Relaxed structures from a DFT study of these cases:
- an inhibitor layer of ethanol (bound by EtOH + OH* → C2H5O* + H2O) on amorphous MoO3 with 4.1 OH per nm² (a model of molybdenum's native oxide)
- a full inhibitor layer of ethanol (bound by EtOH + OH* → C2H5O* + H2O) on amorphous MoO3 with 4.1 OH per nm² (a model of molybdenum's native oxide)

They can include metastable forms and reference structures, such as a clean host or a free molecule. Learned potentials proposed many of the starting structures, and made any amorphous part.

A slab (C8H22Mo24O75), relaxed in r2SCAN+rVV10 with the first 43 atoms held:
129
Lattice="13 0 0 -6.5 11.2583 0 0 0 30" pbc="T T F"
O -2.151 4.494 6
O -0.95 9.185 7.229
O 8.567 1.091 7.396
Mo -2.117 4.834 7.626
O -1.539 6.527 7.747
O 6.435 5.624 7.984
O 9.152 5.327 8.115
O -0.499 4.087 8.322
O 10.257 3.019 8.43
O 5.813 8.746 8.506
O 2.169 2.164 8.592
O 3.189 4.625 8.637
Mo -1.074 8.255 8.609
O 0.763 7.199 8.722
Mo 8.963 1.84 8.828
O 2.924 8.847 8.979
O 7.749 3.328 9.081
Mo 7.602 5.463 9.164
O -2.623 8.65 9.317
O 4.824 2.537 9.488
Mo 2.947 3.269 9.6
O 0.022 9.267 9.84
O 9.829 0.616 9.915
O -0.38 1.605 9.937
O 7.693 7.056 9.885
Mo 1.635 8.255 9.87
Mo -0.291 3.282 9.985
O -5.095 9.765 10.029
O 7.378 1.193 10.089
Mo 6.277 8.704 10.109
O -2.503 11.09 10.23
Mo 6.331 2.698 10.397
O 1.331 3.843 10.587
O 6.424 4.612 10.554
O -1.199 6.78 10.633
O 5.244 7.024 10.683
O 5.21 9.742 10.908
Mo -3.538 9.984 10.949
O 9.081 5.018 10.977
O -1.529 3.874 11.064
O 2.178 7.141 11.236
O 3.85 4.557 11.278
O 2.118 9.838 11.312
O 3.005 2.046 11.433
Mo 9.006 0.25 11.616
O 9.062 2.453 11.708
Mo 4.921 5.753 11.884
O -2.698 8.607 11.992
O 5.963 2.453 12.055
Mo 9.678 4.036 12.28
Mo -1.504 7.234 12.257
O -4.098 10.894 12.347
O 7.042 8.3 12.433
O 10.294 0.2 12.673
O 7.502 0.499 12.829
O 0.159 7.685 12.801
O 0.79 1.966 13.024
O -2.156 5.767 12.95
Mo 2.694 1.703 13.115
O 6.144 5.137 13.103
O 3.913 6.624 13.081
Mo 1.922 6.871 13.203
O 11.104 3.107 13.499
O 4.538 0.752 13.569
O 8.622 4.408 13.618
O 1.426 5.303 13.579
O 3.269 3.099 13.853
Mo 6.253 1.179 13.953
Mo 7.021 8.402 14.164
Mo -0.604 2.142 14.259
O -1.853 8.05 14.498
O 6.579 2.85 14.614
O 2.104 7.757 14.633
O 11.82 0.583 14.846
O -4.52 9.134 14.785
O 5.601 9.272 14.793
O 2.173 0.784 14.896
Mo 6.757 4.734 14.912
O 7.117 6.743 14.879
H -2.302 10.752 14.861
O 6.519 0.245 15.323
O 0.047 2.941 15.591
O 5.341 4.906 15.774
H 0.572 5.058 15.776
O -2.481 10.42 15.767
O -1.416 5.39 16.048
H 8.466 6.886 15.978
Mo -2.517 8.433 16.039
H 1.213 9.549 16.006
O 3.108 10.294 15.966
H 0.118 6.731 16.128
O 10.169 3.01 16.245
O 8.037 4.674 16.187
C -0.051 5.69 16.403
O -3.629 6.866 16.361
Mo 4.882 10.414 16.373
Mo -4.349 11.152 16.451
Mo 10.01 4.653 16.654
C 2.031 9.687 16.709
O -6.062 10.786 16.673
H 2.385 8.707 17.041
O -1.283 8.212 17.152
O 5.004 9.086 17.402
O -3.845 9.4 17.376
H 7.897 0.321 17.517
O 11.208 0.534 17.561
O 2.521 1.018 17.645
H -0.222 1.81 17.81
C 0.215 5.453 17.865
C 1.634 10.574 17.864
H 0.07 4.4 18.118
H 1.255 5.713 18.077
O 10.075 4.689 18.338
H 0.741 10.149 18.326
C 11.933 1.428 18.39
H -0.431 6.063 18.496
H 7.451 9.045 18.475
H 11.259 2.263 18.602
H -4.293 7.798 18.572
C -4.472 8.875 18.566
H 2.425 10.633 18.613
H 6.539 11.15 19.415
C 12.387 0.732 19.653
C -3.889 9.536 19.792
H -4.041 10.616 19.769
H -2.819 9.336 19.862
H 11.535 0.365 20.226
H -0.054 1.436 20.272
H -4.375 9.137 20.685

A slab (C10H26Mo24O75), relaxed in r2SCAN+rVV10 with the first 43 atoms held:
135
Lattice="13 0 0 -6.5 11.2583 0 0 0 30" pbc="T T F"
O -2.151 4.494 6
O -0.95 9.185 7.229
O 8.567 1.091 7.396
Mo -2.117 4.834 7.626
O -1.539 6.527 7.747
O 6.435 5.624 7.984
O 9.152 5.327 8.115
O -0.499 4.087 8.322
O 10.257 3.019 8.43
O 5.813 8.746 8.506
O 2.169 2.164 8.592
O 3.189 4.625 8.637
Mo -1.074 8.255 8.609
O 0.763 7.199 8.722
Mo 8.963 1.84 8.828
O 2.924 8.847 8.979
O 7.749 3.328 9.081
Mo 7.602 5.463 9.164
O -2.623 8.65 9.317
O 4.824 2.537 9.488
Mo 2.947 3.269 9.6
O 0.022 9.267 9.84
O 9.829 0.616 9.915
O -0.38 1.605 9.937
O 7.693 7.056 9.885
Mo 1.635 8.255 9.87
Mo -0.291 3.282 9.985
O -5.095 9.765 10.029
O 7.378 1.193 10.089
Mo 6.277 8.704 10.109
O -2.503 11.09 10.23
Mo 6.331 2.698 10.397
O 1.331 3.843 10.587
O 6.424 4.612 10.554
O -1.199 6.78 10.633
O 5.244 7.024 10.683
O 5.21 9.742 10.908
Mo -3.538 9.984 10.949
O 9.081 5.018 10.977
O -1.529 3.874 11.064
O 2.178 7.141 11.236
O 3.85 4.557 11.278
O 2.118 9.838 11.312
O 3.027 2.06 11.464
Mo 9.028 0.247 11.628
O 9.086 2.452 11.693
Mo 4.9 5.771 11.888
O -2.738 8.568 11.975
O 5.972 2.458 12.058
Mo 9.685 4.039 12.276
Mo -1.51 7.224 12.26
O -4.075 10.907 12.348
O 6.982 8.276 12.43
O 10.322 0.182 12.677
O 0.15 7.768 12.733
O 7.551 0.532 12.862
O -2.103 5.71 12.934
Mo 2.765 1.706 13.15
O 0.869 1.997 13.12
O 6.147 5.156 13.087
O 3.925 6.661 13.084
Mo 1.974 7.197 13.224
O 11.071 3.023 13.522
O 4.588 0.749 13.572
O 8.608 4.393 13.606
O 3.344 3.106 13.88
Mo 6.292 1.232 13.968
O 1.515 5.848 14.137
Mo 7.045 8.388 14.159
O 2.31 8.502 14.238
Mo -0.573 2.17 14.3
O -1.82 7.941 14.407
O 6.562 2.919 14.591
O -4.572 9.295 14.623
H -2.163 10.622 14.814
O 11.934 0.603 14.929
Mo 6.824 4.835 14.865
O 7.308 6.702 14.853
O 5.611 9.183 14.864
O 2.298 0.783 14.993
O 6.568 0.348 15.372
O -0.068 3.096 15.618
O 5.408 4.99 15.738
O -2.351 10.281 15.709
H -1.122 5.623 15.764
H 1.334 9.723 16.024
Mo -2.083 8.269 16.084
O 3.248 10.409 16.097
O 8.057 4.511 16.25
H -2.456 4.623 16.338
Mo -4.192 10.924 16.384
Mo 5.03 10.37 16.469
C -1.826 5.479 16.589
O -2.736 6.62 16.657
C 2.139 9.764 16.75
O -5.912 10.57 16.653
O -0.574 8.331 16.828
H 4.893 2.236 16.936
H 2.455 8.745 16.993
O -3.658 9.039 17.191
O 5.029 9.035 17.491
H 7.982 0.317 17.712
O 11.494 0.514 17.655
O 2.733 0.61 17.716
H 0.158 1.688 17.81
H -0.427 4.455 17.809
H 8.322 7.354 17.803
O 6.662 2.475 17.915
C -1.108 5.302 17.902
C 5.245 2.247 17.972
Mo 7.902 3.826 18.005
C 1.746 10.552 17.976
H -0.516 6.186 18.143
C -4.43 8.338 18.203
H 4.636 4.283 18.34
H 7.644 8.899 18.339
H 5.116 1.245 18.382
C -0.665 1.343 18.443
H 0.869 10.073 18.416
O 9.387 3.182 18.512
H 11.724 2.207 18.717
H -1.813 5.1 18.708
H 2.548 10.568 18.716
H 3.463 3.043 18.804
C 4.524 3.292 18.783
O 7.449 5.073 19.058
H -2.717 7.674 19.322
H -6.05 11.008 19.371
C -3.642 8.232 19.483
C -0.162 0.604 19.661
H 4.898 3.32 19.808
H -3.396 9.221 19.873
H -4.234 7.696 20.226
H 12.008 0.255 20.276
H 0.456 1.276 20.259

A slab (C12H30Mo24O75), relaxed in r2SCAN+rVV10 with the first 43 atoms held:
141
Lattice="13 0 0 -6.5 11.2583 0 0 0 30" pbc="T T F"
O -2.151 4.494 6
O -0.95 9.185 7.229
O 8.567 1.091 7.396
Mo -2.117 4.834 7.626
O -1.539 6.527 7.747
O 6.435 5.624 7.984
O 9.152 5.327 8.115
O -0.499 4.087 8.322
O 10.257 3.019 8.43
O 5.813 8.746 8.506
O 2.169 2.164 8.592
O 3.189 4.625 8.637
Mo -1.074 8.255 8.609
O 0.763 7.199 8.722
Mo 8.963 1.84 8.828
O 2.924 8.847 8.979
O 7.749 3.328 9.081
Mo 7.602 5.463 9.164
O -2.623 8.65 9.317
O 4.824 2.537 9.488
Mo 2.947 3.269 9.6
O 0.022 9.267 9.84
O 9.829 0.616 9.915
O -0.38 1.605 9.937
O 7.693 7.056 9.885
Mo 1.635 8.255 9.87
Mo -0.291 3.282 9.985
O -5.095 9.765 10.029
O 7.378 1.193 10.089
Mo 6.277 8.704 10.109
O -2.503 11.09 10.23
Mo 6.331 2.698 10.397
O 1.331 3.843 10.587
O 6.424 4.612 10.554
O -1.199 6.78 10.633
O 5.244 7.024 10.683
O 5.21 9.742 10.908
Mo -3.538 9.984 10.949
O 9.081 5.018 10.977
O -1.529 3.874 11.064
O 2.178 7.141 11.236
O 3.85 4.557 11.278
O 2.118 9.838 11.312
O 3.005 2.069 11.509
Mo 9.031 0.246 11.629
O 9.106 2.459 11.687
Mo 4.894 5.776 11.883
O -2.733 8.565 11.964
O 5.982 2.488 12.061
Mo 9.688 4.041 12.28
Mo -1.515 7.224 12.261
O 7.142 8.31 12.381
O -4.076 10.89 12.354
O 10.321 0.184 12.685
O 7.544 0.566 12.816
O 0.137 7.748 12.764
O -2.114 5.712 12.944
O 6.197 5.185 13.015
O 3.931 6.663 13.093
Mo 2.765 1.66 13.185
O 0.843 1.827 13.2
Mo 1.999 7.261 13.228
O 4.601 0.795 13.542
O 11.09 3 13.53
O 8.618 4.356 13.638
Mo 6.286 1.256 13.94
O 3.237 3.08 13.956
Mo 7.204 8.388 14.112
O 2.351 8.657 14.102
Mo -0.6 2.112 14.344
O 1.579 6.005 14.282
O -1.914 8.017 14.425
O 6.473 2.961 14.597
O -4.409 9.272 14.649
Mo 6.798 4.866 14.823
O 7.443 6.68 14.776
O 5.735 9.147 14.764
O 2.425 0.655 15.045
O 11.836 0.61 15.086
O 6.658 0.367 15.315
O 5.315 5.188 15.521
O -0.035 3.083 15.607
H -1.202 5.399 15.769
Mo -2.119 8.185 16.132
H 1.385 9.644 16.113
O 3.324 10.255 16.098
H 10.388 4.496 16.341
O 7.782 4.502 16.403
O -2.138 10.244 16.418
Mo 5.115 10.216 16.486
Mo -4.148 10.835 16.452
C -1.93 5.318 16.579
O -2.76 6.506 16.61
O -5.887 10.453 16.617
H 2.558 8.446 16.688
C 2.27 9.5 16.726
H 4.551 2.952 16.849
O -0.567 8.084 16.789
H 3.231 5.054 17.03
H 7.287 7.997 17.167
O -3.815 8.835 17.225
H -0.276 10.508 17.209
H 9.875 1.403 17.326
H 5.115 0.598 17.446
H 11.458 2.212 17.393
H 2.241 3.632 17.371
O 5.102 8.796 17.384
C -1.286 10.774 17.496
C 3.073 4.24 17.735
O 11.463 0.216 17.832
O 2.585 0.601 17.77
C 4.297 3.367 17.831
C 8.156 8.025 17.829
C 10.813 1.482 17.891
H -0.623 4.251 17.888
C -1.256 5.14 17.918
H 8.551 7.013 17.91
O 7.492 2.139 18.099
Mo 7.223 3.816 18.072
H -0.614 5.994 18.139
C 2.061 9.961 18.152
H 1.777 11.014 18.193
O 5.423 4.146 18.316
H 4.153 2.544 18.534
H 1.255 9.363 18.582
H 2.812 4.648 18.712
H -1.996 5.033 18.713
H 2.958 9.805 18.753
C -1.599 10.26 18.881
H -1.452 9.182 18.961
H 7.406 9.597 19.113
C 7.783 8.575 19.184
H -2.605 10.514 19.207
C 10.569 1.85 19.334
O 8.125 4.551 19.304
H 10.076 2.822 19.392
H 6.998 7.954 19.619
H -0.89 10.74 19.561
H 9.925 1.114 19.814
H 11.512 1.907 19.879
H -4.356 8.559 19.855
